Relaxed structures from a DFT study of SiHMe3 adsorbed on β-Si3N4(0001) with 6.0 NH2 and 6.0 NH per nm²

They can include metastable forms and reference structures, such as a clean host or a free molecule. Learned potentials proposed many of the starting structures, and made any amorphous part.

A slab (C3H55N69Si46), relaxed in r2SCAN+rVV10 with the first 60 atoms held:
173
Lattice="13.1581 0 0 -6.5791 11.3953 0 0 0 30" pbc="T T F"
H 10.907 0.976 5
H 6.859 1.361 5
H 1.971 1.461 5
H 4.328 4.775 5
H 0.28 5.159 5
H 8.55 5.26 5
H -2.251 8.573 5
H 6.859 8.957 5
H 1.971 9.058 5
H 4.546 1.866 5.36
H -0.657 2.727 5.36
H 9.268 3.005 5.359
H -2.033 5.664 5.36
H 5.922 6.525 5.36
H 2.689 6.803 5.359
H 4.546 9.463 5.36
H -0.657 10.323 5.36
H -3.89 10.602 5.359
N 8.772 0 6.197
Si 10.487 0.212 6.197
Si 7.731 1.379 6.197
Si 1.52 2.207 6.197
N -0.203 2.392 6.197
N 4.609 2.426 6.197
N 8.752 2.779 6.197
N 2.193 3.798 6.197
Si 3.908 4.011 6.197
Si 1.152 5.177 6.197
Si 8.099 6.006 6.197
N -1.97 6.225 6.197
N 6.376 6.191 6.197
N 2.173 6.577 6.197
N -4.386 7.597 6.197
Si -2.672 7.809 6.197
Si 7.731 8.975 6.197
Si 1.52 9.804 6.197
N -0.203 9.989 6.197
N 4.609 10.023 6.197
N -4.406 10.375 6.197
N 4.386 0 7.649
N 10.985 1.02 7.649
N 1.97 1.372 7.649
N 6.782 1.406 7.649
Si 5.059 1.591 7.649
Si -1.152 2.42 7.649
Si 9.251 3.586 7.649
N -2.193 3.799 7.649
N 4.406 4.818 7.649
N 0.203 5.205 7.649
N 8.549 5.171 7.649
Si -1.52 5.389 7.649
Si 5.427 6.218 7.649
Si 2.672 7.384 7.649
N 4.386 7.597 7.649
N -2.173 8.617 7.649
N 1.97 8.969 7.649
N 6.782 9.003 7.649
Si 5.059 9.188 7.649
Si -1.152 10.017 7.649
Si -3.908 11.183 7.649
N 8.772 0 9.131
Si 10.493 0.2 9.102
Si 7.738 1.39 9.101
Si 1.506 2.208 9.101
N -0.219 2.391 9.095
N 4.617 2.413 9.095
N 8.759 2.792 9.094
N 2.193 3.799 9.131
Si 3.914 3.999 9.103
Si 1.159 5.189 9.102
Si 8.085 6.006 9.102
N -1.962 6.212 9.095
N 6.36 6.19 9.095
N 2.181 6.591 9.095
N -4.386 7.597 9.131
Si -2.665 7.797 9.101
Si 7.737 8.987 9.103
Si 1.506 9.804 9.103
N -0.219 9.989 9.095
N 4.617 10.01 9.095
N -4.399 10.389 9.095
N 4.386 0 10.648
N 10.99 1.002 10.557
N 1.951 1.376 10.556
N 6.795 1.421 10.556
Si 5.075 1.587 10.555
Si -1.165 2.408 10.555
Si 9.246 3.603 10.555
N -2.193 3.799 10.646
N 4.412 4.8 10.558
N 0.216 5.219 10.557
N 8.53 5.175 10.557
Si -1.503 5.385 10.555
Si 5.416 6.207 10.558
Si 2.667 7.4 10.558
N 4.386 7.597 10.649
N -2.167 8.598 10.556
N 1.951 8.973 10.558
N 6.795 9.018 10.558
Si 5.075 9.184 10.558
Si -1.163 10.005 10.555
Si -3.912 11.199 10.555
N -0.16 2.422 11.937
N 4.558 2.45 11.937
N 8.757 2.726 11.937
N -2.018 6.247 11.937
N 6.421 6.22 11.94
N 2.175 6.523 11.94
N -0.158 10.021 11.937
N 4.561 10.048 11.94
N -4.4 10.32 11.937
Si 10.477 0.227 12.021
Si 7.727 1.365 12.017
Si 1.534 2.211 12.017
Si 3.897 4.025 12.022
Si 1.144 5.162 12.021
Si 8.116 6.007 12.021
Si -2.681 7.82 12.017
Si 7.724 8.96 12.022
Si 1.537 9.806 12.022
N 8.772 0.001 12.184
N 2.192 3.798 12.184
N -4.385 7.597 12.184
H 4.138 1.814 12.614
H 9.513 2.68 12.619
H -0.499 3.101 12.619
H -2.436 5.614 12.619
H 2.93 6.48 12.624
H 6.082 6.895 12.624
H 4.146 9.416 12.624
H -3.639 10.273 12.614
H -0.498 10.704 12.614
N 10.916 1.129 13.428
N 6.722 1.308 13.424
N 2.085 1.37 13.424
N 4.34 4.92 13.432
N 0.143 5.091 13.428
N 8.677 5.176 13.428
N -2.229 8.718 13.424
N 6.727 8.895 13.432
N 2.091 8.975 13.432
H 1.75 0.424 13.546
H 6.071 2.071 13.547
H -1.242 8.9 13.547
H 11.896 1.335 13.561
H 8.366 4.224 13.561
H 5.32 5.127 13.559
H -0.525 5.836 13.562
H 1.78 8.023 13.559
H 6.058 9.64 13.559
H 10.487 0.802 14.283
H 7.222 1.113 14.281
H 2.003 1.899 14.281
H 3.923 4.579 14.288
H 0.641 4.882 14.283
H 8.609 5.71 14.283
H -2.646 8.381 14.282
H 7.232 8.706 14.288
H 2.002 9.507 14.288
H 4.322 1.791 15.065
H -3.716 10.437 15.066
H -0.6 10.55 15.063
C 4.411 1.767 16.154
C -3.738 10.524 16.154
C -0.665 10.484 16.151
H 5.335 2.279 16.433
H -0.685 9.428 16.431
H -4.64 11.072 16.437
H 3.577 2.336 16.575
H -3.816 9.518 16.574
H 0.244 10.922 16.573
Si -2.189 11.389 16.752
H -2.188 11.388 18.246

A slab (C3H55N69Si46), relaxed in r2SCAN+rVV10 with the first 60 atoms held:
173
Lattice="13.1581 0 0 -6.5791 11.3953 0 0 0 30" pbc="T T F"
H 10.907 0.976 5
H 6.859 1.361 5
H 1.971 1.461 5
H 4.328 4.775 5
H 0.28 5.159 5
H 8.55 5.26 5
H -2.251 8.573 5
H 6.859 8.957 5
H 1.971 9.058 5
H 4.546 1.866 5.36
H -0.657 2.727 5.36
H 9.268 3.005 5.359
H -2.033 5.664 5.36
H 5.922 6.525 5.36
H 2.689 6.803 5.359
H 4.546 9.463 5.36
H -0.657 10.323 5.36
H -3.89 10.602 5.359
N 8.772 0 6.197
Si 10.487 0.212 6.197
Si 7.731 1.379 6.197
Si 1.52 2.207 6.197
N -0.203 2.392 6.197
N 4.609 2.426 6.197
N 8.752 2.779 6.197
N 2.193 3.798 6.197
Si 3.908 4.011 6.197
Si 1.152 5.177 6.197
Si 8.099 6.006 6.197
N -1.97 6.225 6.197
N 6.376 6.191 6.197
N 2.173 6.577 6.197
N -4.386 7.597 6.197
Si -2.672 7.809 6.197
Si 7.731 8.975 6.197
Si 1.52 9.804 6.197
N -0.203 9.989 6.197
N 4.609 10.023 6.197
N -4.406 10.375 6.197
N 4.386 0 7.649
N 10.985 1.02 7.649
N 1.97 1.372 7.649
N 6.782 1.406 7.649
Si 5.059 1.591 7.649
Si -1.152 2.42 7.649
Si 9.251 3.586 7.649
N -2.193 3.799 7.649
N 4.406 4.818 7.649
N 0.203 5.205 7.649
N 8.549 5.171 7.649
Si -1.52 5.389 7.649
Si 5.427 6.218 7.649
Si 2.672 7.384 7.649
N 4.386 7.597 7.649
N -2.173 8.617 7.649
N 1.97 8.969 7.649
N 6.782 9.003 7.649
Si 5.059 9.188 7.649
Si -1.152 10.017 7.649
Si -3.908 11.183 7.649
N 8.772 0 9.13
Si 10.493 0.201 9.102
Si 7.738 1.39 9.102
Si 1.506 2.207 9.103
N -0.219 2.392 9.095
N 4.617 2.413 9.095
N 8.76 2.792 9.095
N 2.192 3.798 9.132
Si 3.913 3.998 9.102
Si 1.158 5.188 9.102
Si 8.085 6.006 9.102
N -1.962 6.211 9.095
N 6.36 6.19 9.095
N 2.181 6.59 9.094
N -4.386 7.597 9.131
Si -2.665 7.797 9.101
Si 7.738 8.987 9.102
Si 1.506 9.805 9.101
N -0.219 9.989 9.095
N 4.617 10.01 9.095
N -4.398 10.389 9.095
N 10.99 1.003 10.556
N 1.953 1.376 10.557
N 6.795 1.42 10.556
Si 5.076 1.588 10.557
Si -1.163 2.408 10.557
Si 9.246 3.601 10.557
N -2.193 3.798 10.649
N 4.41 4.801 10.556
N 0.215 5.218 10.557
N 8.53 5.174 10.556
Si -1.505 5.385 10.557
Si 5.415 6.206 10.556
Si 2.667 7.399 10.556
N 4.386 7.597 10.649
N -2.167 8.599 10.555
N 1.952 8.972 10.554
N 6.794 9.015 10.556
Si 5.074 9.184 10.556
Si -1.162 10.005 10.557
Si -3.912 11.198 10.557
N 4.387 0 10.652
N -0.157 2.417 11.94
N 4.563 2.453 11.939
N 8.752 2.727 11.94
N -2.021 6.249 11.939
N 6.419 6.216 11.939
N 2.176 6.521 11.938
N -0.155 10.018 11.941
N 4.564 10.051 11.938
N -4.406 10.32 11.938
Si 10.476 0.228 12.02
Si 7.724 1.364 12.019
Si 1.538 2.208 12.021
Si 3.897 4.025 12.02
Si 1.144 5.161 12.02
Si 8.113 6.005 12.019
Si -2.689 7.821 12.013
Si 7.721 8.959 12.019
Si 1.542 9.805 12.017
N 8.772 0.001 12.178
N 2.192 3.798 12.185
N 8.768 7.594 12.182
H 4.147 1.821 12.622
H 9.508 2.681 12.622
H -0.499 3.092 12.624
H -2.442 5.616 12.618
H 2.934 6.474 12.618
H 6.08 6.894 12.621
H 4.145 9.419 12.621
H -3.649 10.269 12.619
H -0.478 10.725 12.603
N 10.909 1.129 13.43
N 6.722 1.283 13.423
N 2.102 1.376 13.428
N 4.335 4.927 13.428
N 0.142 5.095 13.428
N 8.675 5.175 13.428
N -2.243 8.735 13.411
N 6.721 8.888 13.428
N 2.114 8.974 13.419
H 1.814 8.018 13.546
H -1.264 8.97 13.493
H 1.791 0.424 13.562
H 11.888 1.329 13.577
H 6.055 2.025 13.579
H 8.365 4.223 13.563
H 5.315 5.13 13.564
H -0.531 5.838 13.554
H 6.053 9.633 13.564
H 10.461 0.813 14.279
H 7.194 1.008 14.273
H 2.039 1.91 14.284
H 3.901 4.604 14.282
H 0.638 4.897 14.286
H 8.608 5.711 14.282
H -2.617 8.39 14.285
H 7.218 8.674 14.281
H 2.033 9.505 14.276
H -1.725 10.94 14.978
H -0.086 8.148 15.171
H 1.176 10.82 15.892
C -1.56 11.028 16.054
C 0.01 8.359 16.237
H 5.039 0.698 16.299
H 0.937 7.891 16.582
Si 0.017 10.194 16.607
H -2.423 10.589 16.563
H -0.819 7.867 16.753
C 0.276 10.453 18.443
H 6.894 0.119 18.696
H 1.206 9.994 18.784
H -0.543 10.007 19.014

A slab (C3H55N69Si46), relaxed in r2SCAN+rVV10 with the first 60 atoms held:
173
Lattice="13.1581 0 0 -6.5791 11.3953 0 0 0 30" pbc="T T F"
H 10.907 0.976 5
H 6.859 1.361 5
H 1.971 1.461 5
H 4.328 4.775 5
H 0.28 5.159 5
H 8.55 5.26 5
H -2.251 8.573 5
H 6.859 8.957 5
H 1.971 9.058 5
H 4.546 1.866 5.36
H -0.657 2.727 5.36
H 9.268 3.005 5.359
H -2.033 5.664 5.36
H 5.922 6.525 5.36
H 2.689 6.803 5.359
H 4.546 9.463 5.36
H -0.657 10.323 5.36
H -3.89 10.602 5.359
N 8.772 0 6.197
Si 10.487 0.212 6.197
Si 7.731 1.379 6.197
Si 1.52 2.207 6.197
N -0.203 2.392 6.197
N 4.609 2.426 6.197
N 8.752 2.779 6.197
N 2.193 3.798 6.197
Si 3.908 4.011 6.197
Si 1.152 5.177 6.197
Si 8.099 6.006 6.197
N -1.97 6.225 6.197
N 6.376 6.191 6.197
N 2.173 6.577 6.197
N -4.386 7.597 6.197
Si -2.672 7.809 6.197
Si 7.731 8.975 6.197
Si 1.52 9.804 6.197
N -0.203 9.989 6.197
N 4.609 10.023 6.197
N -4.406 10.375 6.197
N 4.386 0 7.649
N 10.985 1.02 7.649
N 1.97 1.372 7.649
N 6.782 1.406 7.649
Si 5.059 1.591 7.649
Si -1.152 2.42 7.649
Si 9.251 3.586 7.649
N -2.193 3.799 7.649
N 4.406 4.818 7.649
N 0.203 5.205 7.649
N 8.549 5.171 7.649
Si -1.52 5.389 7.649
Si 5.427 6.218 7.649
Si 2.672 7.384 7.649
N 4.386 7.597 7.649
N -2.173 8.617 7.649
N 1.97 8.969 7.649
N 6.782 9.003 7.649
Si 5.059 9.188 7.649
Si -1.152 10.017 7.649
Si -3.908 11.183 7.649
N 8.772 0 9.133
Si 10.493 0.2 9.102
Si 7.738 1.39 9.103
Si 1.506 2.208 9.102
N -0.219 2.392 9.094
N 4.618 2.413 9.095
N 8.759 2.792 9.094
N 2.193 3.798 9.132
Si 3.915 3.999 9.103
Si 1.159 5.188 9.102
Si 8.085 6.007 9.102
N -1.962 6.212 9.095
N 6.36 6.191 9.095
N 2.181 6.59 9.094
N -4.386 7.598 9.132
Si -2.665 7.797 9.102
Si 7.738 8.988 9.102
Si 1.506 9.805 9.102
N -0.219 9.989 9.095
N 4.617 10.01 9.095
N -4.399 10.389 9.095
N 4.385 0.001 10.648
N 10.992 1.002 10.555
N 1.952 1.376 10.557
N 6.795 1.419 10.558
Si 5.075 1.587 10.557
Si -1.163 2.41 10.555
Si 9.245 3.602 10.556
N -2.194 3.799 10.648
N 4.413 4.801 10.557
N 0.216 5.218 10.556
N 8.532 5.175 10.556
Si -1.504 5.385 10.556
Si 5.417 6.207 10.557
Si 2.668 7.399 10.555
N -2.167 8.599 10.556
N 1.951 8.972 10.557
N 6.795 9.018 10.557
Si 5.075 9.186 10.558
Si -1.164 10.007 10.555
Si -3.912 11.198 10.556
N 4.387 7.598 10.651
N -0.154 2.429 11.934
N 4.565 2.452 11.94
N 8.751 2.726 11.938
N 6.423 6.219 11.938
N -2.015 6.25 11.939
N 2.18 6.517 11.935
N -0.16 10.023 11.937
N 4.557 10.051 11.942
N -4.403 10.32 11.938
Si 10.475 0.232 12.02
Si 7.722 1.364 12.023
Si 1.539 2.208 12.02
Si 3.9 4.025 12.021
Si 1.146 5.158 12.018
Si 8.118 6.006 12.019
Si -2.679 7.824 12.019
Si 7.727 8.957 12.017
Si 1.533 9.806 12.018
N 8.771 0 12.193
N 2.196 3.797 12.185
N -4.383 7.596 12.183
H 4.15 1.82 12.624
H 9.511 2.68 12.617
H -0.489 3.115 12.61
H -2.434 5.618 12.62
H 2.943 6.462 12.611
H 6.087 6.899 12.62
H 4.119 9.418 12.612
H -3.647 10.277 12.62
H -0.499 10.703 12.617
N 10.924 1.157 13.405
N 6.725 1.292 13.434
N 2.093 1.374 13.429
N 4.337 4.933 13.426
N 0.145 5.091 13.426
N 8.679 5.175 13.427
N -2.239 8.726 13.427
N 6.716 8.885 13.416
N 2.085 8.95 13.415
H 11.899 1.394 13.519
H 1.787 7.987 13.496
H 6.034 9.623 13.522
H 1.778 0.423 13.56
H 6.059 2.037 13.577
H 8.366 4.224 13.562
H 5.315 5.144 13.562
H -0.524 5.836 13.558
H -1.26 8.935 13.559
H 10.496 0.893 14.279
H 7.218 1.063 14.286
H 2.023 1.906 14.285
H 3.901 4.622 14.283
H 0.64 4.88 14.281
H 8.614 5.71 14.282
H -2.669 8.403 14.283
H 7.2 8.704 14.284
H 1.964 9.444 14.288
H 4.312 8.328 14.976
H 5.907 11.104 15.247
H 2.702 11.059 15.345
C 4.352 8.273 16.066
H 5.247 7.707 16.339
C 5.884 10.944 16.327
H 3.484 7.699 16.4
C 2.808 10.921 16.424
H 6.803 10.422 16.606
H 12.482 0.529 16.809
Si 4.372 9.97 16.848
H 1.919 10.393 16.778
H 9.388 0.515 16.887
H 4.411 9.815 18.332
